Relaxed structures from a DFT study of these cases:
- tetrakis(dimethylamido)hafnium adsorbed on a full inhibitor layer of butylamine (bound by BuNH2 → C4H10N* + ½ H2; 2.5 per nm²) on bare Ru(0001)
- the reaction [C4H9N]H* + Hf(NMe2)4 → [C4H9N]Hf(NMe2)3* + HNMe2 (Hf(NMe2)4 = tetrakis(dimethylamido)hafnium) at a full inhibitor layer of butylamine (bound by BuNH2 → C4H10N* + ½ H2; 2.5 per nm²) on bare Ru(0001)
- the reaction Hf(NMe2)4 → C8H23HfN4* + H* (by C-H scission; Hf(NMe2)4 = tetrakis(dimethylamido)hafnium) at a full inhibitor layer of butylamine (bound by BuNH2 → C4H10N* + ½ H2; 2.5 per nm²) on bare Ru(0001)
- the reaction Hf(NMe2)4 → Hf(NMe2)3* + NMe2* (Hf(NMe2)4 = tetrakis(dimethylamido)hafnium) at a full inhibitor layer of butylamine (bound by BuNH2 → C4H10N* + ½ H2; 2.5 per nm²) on bare Ru(0001)
- tetrakis(dimethylamido)hafnium adsorbed on a full inhibitor layer of butylamine (bound by BuNH2 → C4H10N* + ½ H2; 2.5 per nm²), less one molecule per cell, on bare Ru(0001)
- the reaction Hf(NMe2)4 → C8H23HfN4* + H* (by C-H scission; Hf(NMe2)4 = tetrakis(dimethylamido)hafnium) at a full inhibitor layer of butylamine (bound by BuNH2 → C4H10N* + ½ H2; 2.5 per nm²), less one molecule per cell, on bare Ru(0001)

They can include metastable forms and reference structures, such as a clean host or a free molecule. Learned potentials proposed many of the starting structures, and made any amorphous part.

A slab (C24H64HfN8Ru100), relaxed in r2SCAN+rVV10 with the first 50 atoms held:
197
Lattice="13.485 0 0 -6.7425 11.6784 0 0 0 30" pbc="T T F"
Ru 0 1.557 6
Ru 2.697 1.557 6
Ru 5.394 1.557 6
Ru 8.091 1.557 6
Ru 10.788 1.557 6
Ru -1.349 3.893 6
Ru 1.348 3.893 6
Ru 4.045 3.893 6
Ru 6.742 3.893 6
Ru 9.439 3.893 6
Ru -2.697 6.229 6
Ru 0 6.229 6
Ru 2.697 6.229 6
Ru 5.394 6.229 6
Ru 8.091 6.229 6
Ru -4.046 8.564 6
Ru -1.349 8.564 6
Ru 1.348 8.564 6
Ru 4.045 8.564 6
Ru 6.742 8.564 6
Ru -5.394 10.9 6
Ru -2.697 10.9 6
Ru 0 10.9 6
Ru 2.697 10.9 6
Ru 5.394 10.9 6
Ru 1.348 0.779 8.126
Ru 4.045 0.779 8.126
Ru 6.742 0.779 8.126
Ru 9.439 0.779 8.126
Ru 12.136 0.779 8.126
Ru 0 3.114 8.126
Ru 2.697 3.114 8.126
Ru 5.394 3.114 8.126
Ru 8.091 3.114 8.126
Ru 10.788 3.114 8.126
Ru -1.349 5.45 8.126
Ru 1.348 5.45 8.126
Ru 4.045 5.45 8.126
Ru 6.742 5.45 8.126
Ru 9.439 5.45 8.126
Ru -2.697 7.786 8.126
Ru 0 7.786 8.126
Ru 2.697 7.786 8.126
Ru 5.394 7.786 8.126
Ru 8.091 7.786 8.126
Ru -4.046 10.121 8.126
Ru -1.349 10.121 8.126
Ru 1.348 10.121 8.126
Ru 4.045 10.121 8.126
Ru 6.742 10.121 8.126
Ru 10.792 1.557 10.241
Ru -1.346 3.891 10.236
Ru 6.747 3.9 10.235
Ru 5.39 6.229 10.243
Ru 8.085 6.223 10.25
Ru -4.049 8.56 10.248
Ru -1.354 8.574 10.249
Ru 1.357 8.561 10.234
Ru 4.044 8.563 10.248
Ru -2.695 10.905 10.236
Ru 2.696 10.902 10.242
Ru 5.397 10.911 10.245
Ru -0.002 1.555 10.255
Ru 2.702 1.554 10.263
Ru 5.393 1.551 10.258
Ru 8.091 1.561 10.268
Ru 1.343 3.885 10.252
Ru 4.044 3.9 10.254
Ru 9.435 3.896 10.257
Ru -2.692 6.226 10.257
Ru 0.004 6.224 10.253
Ru 2.696 6.235 10.255
Ru 6.746 8.56 10.26
Ru -5.396 10.906 10.252
Ru -0.012 10.9 10.258
Ru 4.043 0.801 12.295
Ru 9.455 0.781 12.293
Ru -0.024 3.137 12.293
Ru 2.722 3.111 12.287
Ru 5.363 3.125 12.285
Ru 8.107 3.106 12.289
Ru 10.806 3.122 12.284
Ru -1.345 5.448 12.294
Ru 4.061 5.425 12.288
Ru 9.458 5.464 12.347
Ru -2.675 7.789 12.285
Ru -0.028 7.786 12.267
Ru 5.403 7.798 12.288
Ru 8.08 7.81 12.291
Ru -4.049 10.097 12.294
Ru 1.374 10.117 12.27
Ru 4.047 10.118 12.287
Ru 6.745 10.083 12.281
Ru 1.348 0.785 12.356
Ru 6.748 0.767 12.35
Ru 12.122 0.781 12.362
Ru 1.354 5.444 12.352
Ru 6.746 5.434 12.386
Ru 2.704 7.807 12.371
Ru -1.365 10.116 12.381
N 6.782 0.592 14.526
C 12.164 0.676 14.524
N 1.139 0.759 14.537
C 6.936 5.333 14.55
N 9.375 5.628 14.527
N 1.342 5.69 14.511
C 2.501 7.839 14.538
C -1.133 10.11 14.545
H 10.019 0.75 14.627
H 7.82 3.342 14.623
H 5.332 7.928 14.648
H -3.984 9.935 14.605
H 7.661 0.127 14.745
H 0.482 6.214 14.668
H 8.013 7.204 14.69
H 1.485 8.248 14.681
H -0.123 9.682 14.683
H -0.087 2.436 14.77
H 6.067 3.4 14.773
H -3.322 6.205 14.811
H 3.514 9.72 14.832
H 5.511 11.284 14.782
H -5.576 11.456 14.807
H 4.745 0.388 14.874
H 1.958 1.199 14.949
H 6.834 1.527 14.918
H 9.549 4.695 14.895
H 6.016 5.795 14.924
H 3.389 5.884 14.865
H -2.14 8.245 14.918
H 10.794 2.279 14.979
H 1.2 4.803 14.986
C 8.1 6.166 15.048
C -0.092 1.374 15.075
H 2.595 3.427 15.088
C 6.987 3.909 15.101
C 2.468 6.434 15.103
C -1.079 11.513 15.114
C 10.881 1.197 15.163
C 3.438 8.745 15.342
C -2.079 9.242 15.381
H 3.743 2.177 15.536
H -1.387 4.806 15.484
C 4.83 8.194 15.595
C -3.482 9.793 15.579
C 3.278 3.112 15.885
H 4.09 3.856 15.929
H 5.469 8.931 16.089
H -3.475 10.757 16.098
H -0.049 1.346 16.179
H 8.147 6.213 16.15
H 2.362 6.441 16.206
H 4.807 7.295 16.217
H -4.106 9.103 16.155
H -0.977 11.498 16.217
H 2.975 8.96 16.322
H -0.283 6.932 16.412
H -1.635 9.086 16.38
H -1.388 3.388 16.537
C -1.372 4.479 16.541
C 7.124 3.784 16.623
C 10.718 0.891 16.653
H 4.013 11.49 16.829
H 9.759 1.262 17.03
H 6.99 2.75 16.955
H 8.105 4.112 16.977
H -2.313 4.823 17.007
N 2.608 2.945 17.15
H 6.37 4.396 17.127
H 11.507 1.353 17.252
N -0.214 4.979 17.254
C -0.27 6.421 17.389
H 3.706 1.239 17.788
H -1.189 6.737 17.91
H 0.587 6.792 17.953
C 3.475 2.267 18.105
H 4.429 2.798 18.246
Hf 1.061 3.707 18.234
H 3.569 5.321 18.392
H 1.129 0.561 18.598
H 12.892 0.205 18.777
N -0.051 2.226 19.089
H 3.003 2.196 19.097
C 0.235 0.81 19.175
C 3.196 5.55 19.395
H 11.357 2.025 19.46
H 3.101 6.644 19.471
N 1.93 4.886 19.639
H -1.474 3.649 19.703
C -1.251 2.582 19.821
H 3.967 5.239 20.117
H 0.401 0.489 20.214
H -1.153 2.378 20.898
C 1.426 5.154 20.967
H 0.476 4.638 21.132
H 1.258 6.229 21.129
H 2.127 4.813 21.745

A slab (C24H64HfN8Ru100), relaxed in r2SCAN+rVV10 with the first 50 atoms held:
197
Lattice="13.485 0 0 -6.7425 11.6784 0 0 0 30" pbc="T T F"
Ru 0 1.557 6
Ru 2.697 1.557 6
Ru 5.394 1.557 6
Ru 8.091 1.557 6
Ru 10.788 1.557 6
Ru -1.349 3.893 6
Ru 1.348 3.893 6
Ru 4.045 3.893 6
Ru 6.742 3.893 6
Ru 9.439 3.893 6
Ru -2.697 6.229 6
Ru 0 6.229 6
Ru 2.697 6.229 6
Ru 5.394 6.229 6
Ru 8.091 6.229 6
Ru -4.046 8.564 6
Ru -1.349 8.564 6
Ru 1.348 8.564 6
Ru 4.045 8.564 6
Ru 6.742 8.564 6
Ru -5.394 10.9 6
Ru -2.697 10.9 6
Ru 0 10.9 6
Ru 2.697 10.9 6
Ru 5.394 10.9 6
Ru 1.348 0.779 8.126
Ru 4.045 0.779 8.126
Ru 6.742 0.779 8.126
Ru 9.439 0.779 8.126
Ru 12.136 0.779 8.126
Ru 0 3.114 8.126
Ru 2.697 3.114 8.126
Ru 5.394 3.114 8.126
Ru 8.091 3.114 8.126
Ru 10.788 3.114 8.126
Ru -1.349 5.45 8.126
Ru 1.348 5.45 8.126
Ru 4.045 5.45 8.126
Ru 6.742 5.45 8.126
Ru 9.439 5.45 8.126
Ru -2.697 7.786 8.126
Ru 0 7.786 8.126
Ru 2.697 7.786 8.126
Ru 5.394 7.786 8.126
Ru 8.091 7.786 8.126
Ru -4.046 10.121 8.126
Ru -1.349 10.121 8.126
Ru 1.348 10.121 8.126
Ru 4.045 10.121 8.126
Ru 6.742 10.121 8.126
Ru 10.79 1.554 10.241
Ru -1.345 3.89 10.236
Ru 6.747 3.903 10.231
Ru 5.393 6.229 10.243
Ru 8.087 6.221 10.249
Ru -4.049 8.565 10.247
Ru 1.356 8.559 10.243
Ru -5.391 10.903 10.249
Ru -2.7 10.904 10.222
Ru 5.395 10.909 10.246
Ru -0.002 1.554 10.253
Ru 2.702 1.554 10.258
Ru 5.39 1.551 10.255
Ru 8.091 1.557 10.267
Ru 1.346 3.882 10.253
Ru 4.045 3.899 10.253
Ru 9.437 3.895 10.254
Ru -2.688 6.224 10.253
Ru 0.005 6.22 10.255
Ru 2.693 6.238 10.257
Ru -1.358 8.574 10.253
Ru 4.041 8.563 10.252
Ru 6.746 8.557 10.261
Ru -0.014 10.903 10.258
Ru 2.696 10.896 10.259
Ru 4.042 0.779 12.292
Ru 6.734 0.8 12.345
Ru 9.461 0.792 12.294
Ru -0.025 3.133 12.294
Ru 2.728 3.099 12.286
Ru 5.365 3.127 12.279
Ru 8.112 3.11 12.283
Ru 10.806 3.117 12.284
Ru -1.338 5.438 12.296
Ru 4.063 5.423 12.285
Ru 9.468 5.461 12.342
Ru -2.693 7.801 12.279
Ru -0.038 7.755 12.266
Ru 5.407 7.796 12.288
Ru 8.091 7.815 12.293
Ru -4.027 10.102 12.293
Ru 1.332 10.127 12.309
Ru 4.064 10.11 12.291
Ru 6.754 10.083 12.278
Ru 1.354 0.774 12.352
Ru 12.125 0.777 12.358
Ru 1.365 5.428 12.361
Ru 6.757 5.438 12.387
Ru 2.723 7.793 12.372
Ru -1.32 10.102 12.376
C -0.433 9.999 14.349
H 0.709 9.975 14.27
C 12.157 0.619 14.517
N 1.134 0.669 14.531
N 6.789 0.718 14.528
C 6.973 5.354 14.549
N 1.485 5.597 14.533
N 9.416 5.612 14.521
C 2.643 7.742 14.542
H 10.014 0.733 14.599
H 7.813 3.342 14.624
H 5.485 7.986 14.624
H 8.08 7.208 14.701
H -0.539 7.859 14.664
H 1.624 8.107 14.713
H -5.604 11.349 14.737
H 7.777 0.636 14.757
H -0.069 2.351 14.817
H 6.062 3.453 14.757
H 3.558 5.766 14.754
H 0.642 6.109 14.783
H -3.271 6.175 14.804
H -2.892 8.646 14.839
H 5.482 11.221 14.757
H 6.469 1.607 14.897
H 9.577 4.673 14.878
H 6.062 5.831 14.922
H 3.568 9.659 14.856
H 1.956 1.063 14.979
H 10.815 2.237 15.006
H 1.385 4.686 14.972
C -0.089 1.282 15.086
H 2.71 3.272 15.128
C 6.995 3.93 15.097
C 8.15 6.165 15.05
C 2.657 6.321 15.068
C -0.699 11.28 15.126
H -1.762 11.533 15.085
C 10.879 1.148 15.158
C -0.762 8.785 15.224
H 3.876 1.982 15.295
C 3.549 8.673 15.349
C 4.97 8.192 15.578
H -1.171 4.758 15.717
C -2.206 8.699 15.697
C 3.41 2.822 15.838
H 4.211 3.556 16.022
H -0.098 8.784 16.105
H 5.57 8.946 16.095
H -0.052 1.214 16.19
H 8.199 6.204 16.153
H 2.633 6.294 16.175
H 4.997 7.274 16.172
H -0.413 11.169 16.19
H -2.355 7.817 16.328
H 3.088 8.848 16.338
H -2.495 9.576 16.284
C 10.691 0.797 16.635
H -1.35 3.254 16.623
C 7.115 3.793 16.619
C -1.152 4.321 16.733
H 0.26 6.584 16.812
H 3.936 11.391 16.772
H 6.975 2.755 16.939
H 9.749 1.198 17.023
N 2.755 2.394 17.049
H 8.094 4.112 16.985
H 6.358 4.403 17.123
H 11.499 1.201 17.25
H 3.785 0.554 17.306
H -1.994 4.762 17.294
N 0.111 4.551 17.408
C 0.275 5.959 17.717
C 3.612 1.508 17.826
H 4.594 1.961 18.034
H -5.661 11.542 18.132
H 1.219 6.142 18.233
Hf 1.251 3.064 18.252
H 3.554 4.798 18.446
H -0.539 6.325 18.363
H 6.09 11.315 18.399
C 0.257 0.1 18.809
H 3.157 1.266 18.797
N 0.11 1.532 18.949
H 11.538 1.499 19.475
C 3.347 4.781 19.523
C -0.984 1.893 19.831
N 2.195 3.952 19.815
H 3.194 5.824 19.844
H -6.28 11.294 19.775
H -1.085 2.984 19.897
H 4.255 4.415 20.026
H -0.83 1.514 20.852
C 1.916 3.888 21.23
H 1.061 3.239 21.427
H 1.688 4.882 21.646
H 2.773 3.491 21.795

A slab (C24H64HfN8Ru100), relaxed in r2SCAN+rVV10 with the first 50 atoms held:
197
Lattice="13.485 0 0 -6.7425 11.6784 0 0 0 30" pbc="T T F"
Ru 0 1.557 6
Ru 2.697 1.557 6
Ru 5.394 1.557 6
Ru 8.091 1.557 6
Ru 10.788 1.557 6
Ru -1.349 3.893 6
Ru 1.348 3.893 6
Ru 4.045 3.893 6
Ru 6.742 3.893 6
Ru 9.439 3.893 6
Ru -2.697 6.229 6
Ru 0 6.229 6
Ru 2.697 6.229 6
Ru 5.394 6.229 6
Ru 8.091 6.229 6
Ru -4.046 8.564 6
Ru -1.349 8.564 6
Ru 1.348 8.564 6
Ru 4.045 8.564 6
Ru 6.742 8.564 6
Ru -5.394 10.9 6
Ru -2.697 10.9 6
Ru 0 10.9 6
Ru 2.697 10.9 6
Ru 5.394 10.9 6
Ru 1.348 0.779 8.126
Ru 4.045 0.779 8.126
Ru 6.742 0.779 8.126
Ru 9.439 0.779 8.126
Ru 12.136 0.779 8.126
Ru 0 3.114 8.126
Ru 2.697 3.114 8.126
Ru 5.394 3.114 8.126
Ru 8.091 3.114 8.126
Ru 10.788 3.114 8.126
Ru -1.349 5.45 8.126
Ru 1.348 5.45 8.126
Ru 4.045 5.45 8.126
Ru 6.742 5.45 8.126
Ru 9.439 5.45 8.126
Ru -2.697 7.786 8.126
Ru 0 7.786 8.126
Ru 2.697 7.786 8.126
Ru 5.394 7.786 8.126
Ru 8.091 7.786 8.126
Ru -4.046 10.121 8.126
Ru -1.349 10.121 8.126
Ru 1.348 10.121 8.126
Ru 4.045 10.121 8.126
Ru 6.742 10.121 8.126
Ru 5.39 1.547 10.25
Ru 0.001 1.556 10.245
Ru 10.788 1.558 10.235
Ru -1.349 3.891 10.233
Ru 6.744 3.901 10.246
Ru 2.698 6.228 10.249
Ru 8.086 6.22 10.248
Ru -4.047 8.56 10.244
Ru -1.353 8.576 10.243
Ru 1.359 8.561 10.224
Ru 4.048 8.561 10.243
Ru -5.395 10.901 10.249
Ru -2.694 10.906 10.237
Ru 2.7 10.905 10.24
Ru 5.396 10.909 10.242
Ru 2.698 1.568 10.27
Ru 8.093 1.56 10.268
Ru 1.345 3.884 10.265
Ru 4.026 3.888 10.259
Ru 9.433 3.898 10.254
Ru -2.692 6.226 10.255
Ru 0.006 6.223 10.253
Ru 5.396 6.229 10.25
Ru 6.747 8.56 10.258
Ru -0.011 10.901 10.257
Ru 1.344 0.763 12.337
Ru 4.054 0.762 12.288
Ru 6.756 0.766 12.349
Ru 9.458 0.784 12.287
Ru 12.119 0.776 12.349
Ru -0.083 3.114 12.314
Ru 5.4 3.123 12.266
Ru 8.111 3.107 12.294
Ru 10.812 3.121 12.279
Ru -1.351 5.457 12.29
Ru 4.084 5.454 12.283
Ru 9.466 5.469 12.341
Ru -2.665 7.795 12.277
Ru -0.029 7.786 12.251
Ru 2.719 7.827 12.347
Ru 5.409 7.797 12.286
Ru 8.082 7.811 12.288
Ru -4.042 10.093 12.287
Ru 1.368 10.115 12.261
Ru 4.056 10.118 12.282
Ru 6.753 10.09 12.277
Ru 6.759 5.434 12.397
Ru 1.354 5.518 12.38
Ru -1.359 10.113 12.386
Ru 2.764 3.08 12.455
H 1.317 3.8 13.244
N 6.823 0.573 14.522
C 12.157 0.626 14.504
N 1.143 0.785 14.494
N 9.423 5.705 14.515
N 1.327 5.975 14.522
C 2.575 8.075 14.501
C -1.074 10.08 14.54
H 4.417 2.802 14.564
C 3.433 3.295 14.553
H 7.991 3.373 14.566
H 3.645 4.378 14.551
C 7.009 5.33 14.564
H 0.477 6.536 14.606
H 5.4 7.881 14.598
H 1.604 8.579 14.637
H 7.706 0.107 14.726
H 10.015 0.649 14.676
H -0.135 2.41 14.701
H 8.018 7.249 14.652
H -0.055 9.67 14.663
H -3.909 9.89 14.664
H 3.762 9.872 14.655
H 4.79 0.346 14.848
H -3.288 6.316 14.764
H 5.539 11.238 14.759
H -5.483 11.51 14.829
H 1.911 1.357 14.852
H 6.881 1.502 14.929
H 6.26 3.365 14.873
H 9.632 4.793 14.915
H -2.033 8.197 14.915
C -0.109 1.353 15.024
H 10.761 2.197 14.991
H 6.073 5.732 14.97
H 3.357 6.136 15.001
C 8.14 6.221 15.034
C 7.178 3.911 15.111
H 1.12 5.13 15.053
C 2.441 6.716 15.143
C -1.033 11.483 15.105
C 10.881 1.119 15.18
C 3.603 8.941 15.231
C -1.986 9.189 15.389
H -1.463 4.867 15.487
C 4.943 8.287 15.518
C -3.397 9.705 15.624
N 2.758 2.947 15.809
H 5.659 9.006 15.928
H -0.063 1.346 16.127
H 8.192 6.298 16.134
H 2.27 6.791 16.233
H 4.851 7.458 16.224
H -4.004 8.98 16.174
H 3.174 9.278 16.191
H -3.397 10.637 16.195
H -0.944 11.477 16.209
H 3.551 1.006 16.268
H -1.316 3.333 16.35
H -1.518 9.033 16.376
C -1.289 4.416 16.482
C 3.57 2.042 16.626
C 7.458 3.79 16.614
H -0.295 6.903 16.604
C 10.783 0.826 16.679
H 4.618 2.368 16.684
H 7.396 2.748 16.947
H 8.454 4.15 16.883
H 4.133 11.431 16.868
H 9.824 1.159 17.087
H -2.138 4.69 17.13
N -0.03 4.842 17.06
H 4.259 4.896 17.112
H 11.57 1.331 17.244
H 6.731 4.368 17.19
Hf 1.522 3.525 17.359
C -0.107 6.233 17.459
H 1.599 0.307 17.611
H 3.215 1.987 17.676
H 0.818 6.55 17.941
C 4.035 5.146 18.153
H -0.938 6.393 18.164
H 13.468 0.022 18.266
H 4.086 6.242 18.251
C 0.921 0.579 18.424
N 0.685 2.006 18.46
N 2.733 4.644 18.536
H 4.834 4.728 18.785
H 1.361 0.209 19.363
H 12.289 1.778 19.406
C -0.26 2.346 19.509
H -0.519 3.408 19.468
C 2.414 4.978 19.908
H 2.401 6.068 20.062
H 1.429 4.594 20.186
H 0.141 2.132 20.511
H 3.146 4.558 20.613

A slab (C24H64HfN8Ru100), relaxed in r2SCAN+rVV10 with the first 50 atoms held:
197
Lattice="13.485 0 0 -6.7425 11.6784 0 0 0 30" pbc="T T F"
Ru 0 1.557 6
Ru 2.697 1.557 6
Ru 5.394 1.557 6
Ru 8.091 1.557 6
Ru 10.788 1.557 6
Ru -1.349 3.893 6
Ru 1.348 3.893 6
Ru 4.045 3.893 6
Ru 6.742 3.893 6
Ru 9.439 3.893 6
Ru -2.697 6.229 6
Ru 0 6.229 6
Ru 2.697 6.229 6
Ru 5.394 6.229 6
Ru 8.091 6.229 6
Ru -4.046 8.564 6
Ru -1.349 8.564 6
Ru 1.348 8.564 6
Ru 4.045 8.564 6
Ru 6.742 8.564 6
Ru -5.394 10.9 6
Ru -2.697 10.9 6
Ru 0 10.9 6
Ru 2.697 10.9 6
Ru 5.394 10.9 6
Ru 1.348 0.779 8.126
Ru 4.045 0.779 8.126
Ru 6.742 0.779 8.126
Ru 9.439 0.779 8.126
Ru 12.136 0.779 8.126
Ru 0 3.114 8.126
Ru 2.697 3.114 8.126
Ru 5.394 3.114 8.126
Ru 8.091 3.114 8.126
Ru 10.788 3.114 8.126
Ru -1.349 5.45 8.126
Ru 1.348 5.45 8.126
Ru 4.045 5.45 8.126
Ru 6.742 5.45 8.126
Ru 9.439 5.45 8.126
Ru -2.697 7.786 8.126
Ru 0 7.786 8.126
Ru 2.697 7.786 8.126
Ru 5.394 7.786 8.126
Ru 8.091 7.786 8.126
Ru -4.046 10.121 8.126
Ru -1.349 10.121 8.126
Ru 1.348 10.121 8.126
Ru 4.045 10.121 8.126
Ru 6.742 10.121 8.126
Ru 10.788 1.556 10.237
Ru -1.353 3.891 10.219
Ru 1.341 3.88 10.242
Ru -2.686 6.226 10.248
Ru 0.003 6.225 10.248
Ru 2.698 6.236 10.241
Ru 5.404 6.227 10.246
Ru -4.047 8.564 10.245
Ru 1.357 8.559 10.238
Ru 4.045 8.562 10.246
Ru -5.389 10.904 10.247
Ru -2.693 10.901 10.245
Ru 5.394 10.909 10.242
Ru 5.392 1.546 10.252
Ru -0.003 1.563 10.255
Ru 2.687 1.567 10.272
Ru 8.093 1.558 10.272
Ru 4.032 3.9 10.25
Ru 6.747 3.9 10.253
Ru 9.436 3.892 10.253
Ru 8.086 6.215 10.252
Ru -1.353 8.575 10.256
Ru 6.749 8.553 10.259
Ru -0.008 10.904 10.254
Ru 2.701 10.896 10.253
Ru 4.036 0.745 12.304
Ru 6.756 0.795 12.341
Ru 9.464 0.792 12.289
Ru -0.073 3.149 12.313
Ru 5.399 3.143 12.272
Ru 8.127 3.107 12.294
Ru 10.818 3.104 12.282
Ru -1.323 5.436 12.285
Ru 1.38 5.438 12.32
Ru 4.075 5.462 12.278
Ru 9.489 5.463 12.326
Ru -0.029 7.739 12.267
Ru -2.682 7.802 12.274
Ru 5.409 7.785 12.285
Ru 8.093 7.808 12.292
Ru -4.023 10.078 12.29
Ru 1.34 10.12 12.308
Ru 4.067 10.098 12.28
Ru 6.749 10.076 12.27
Ru 1.322 0.715 12.363
Ru 12.109 0.747 12.36
Ru 2.765 3.073 12.422
Ru 6.778 5.439 12.419
Ru 2.73 7.781 12.358
Ru -1.291 10.087 12.377
H 1.317 2.49 13.281
H 3.892 1.348 14.176
H 0.836 9.912 14.23
C 3.635 2.481 14.285
H 4.669 2.925 14.342
C -0.31 9.957 14.315
N 1.11 0.389 14.528
C 12.118 0.354 14.493
N 6.848 0.703 14.519
N 1.712 5.4 14.457
N 9.522 5.712 14.491
C 2.675 7.646 14.517
H 9.983 0.46 14.622
H 8.006 3.404 14.598
H 1.881 4.407 14.605
C 7.107 5.401 14.585
H 3.765 5.748 14.61
H 8.166 7.301 14.614
H -0.477 7.813 14.612
H 5.5 8.091 14.618
H 5.43 10.937 14.637
H 7.847 0.678 14.711
H -3.162 6.292 14.725
H 1.631 7.908 14.708
H -5.576 11.063 14.695
H -2.797 8.74 14.838
H 6.497 1.57 14.915
H 9.699 4.792 14.886
H 0.837 5.64 14.913
H 3.461 9.607 14.9
H 1.919 0.827 14.972
H -0.099 2.024 14.965
H 6.309 3.485 15.018
H 6.19 5.837 14.993
C 2.823 6.214 14.974
C 8.264 6.277 15.016
C -0.122 0.938 15.131
H 10.786 1.929 15.134
C -0.555 11.218 15.125
H -1.624 11.421 15.146
C 10.852 0.836 15.2
C 7.26 3.998 15.177
C -0.656 8.742 15.184
C 3.513 8.608 15.358
N 3.074 2.589 15.632
C 4.964 8.219 15.576
C -2.095 8.712 15.684
H -1.706 4.017 15.803
H 2.856 6.137 16.077
H 8.332 6.38 16.113
H 5.054 7.28 16.129
H 0.024 8.702 16.051
H 5.506 8.988 16.134
H -0.096 0.755 16.216
H -0.597 6.227 16.186
H -0.209 11.095 16.169
H -2.284 7.811 16.275
H -2.322 9.57 16.324
H 4.11 0.891 16.422
H 3.038 8.712 16.351
H 5.017 2.421 16.518
C 10.686 0.369 16.65
C 4.018 1.971 16.584
C 7.635 3.909 16.661
H 3.948 10.958 16.711
C -1.281 3.771 16.792
H -1.235 2.686 16.871
H 8.668 4.213 16.851
H 7.534 2.883 17.029
N 0.031 4.363 16.966
H 4.577 4.664 17.043
H 9.742 0.727 17.072
Hf 1.771 3.278 17.114
C -0.097 5.801 17.072
H 0.876 6.283 17.181
H 11.487 0.738 17.295
H 6.989 4.548 17.269
H 2.16 0.146 17.363
H 3.709 2.091 17.641
H -1.983 4.132 17.561
H -0.717 6.086 17.937
C 4.228 4.973 18.032
H 4.333 6.067 18.089
H -6.095 11.362 18.148
C 1.525 0.343 18.23
N 2.856 4.569 18.248
N 1.13 1.734 18.289
H 4.908 4.543 18.785
H 2.079 0.032 19.13
H -0.649 1.301 19.344
C 0.228 1.964 19.402
H -0.137 2.993 19.4
C 2.351 5.066 19.512
H 2.394 6.165 19.552
H 1.309 4.772 19.657
H 0.714 1.776 20.372
H 2.931 4.684 20.365
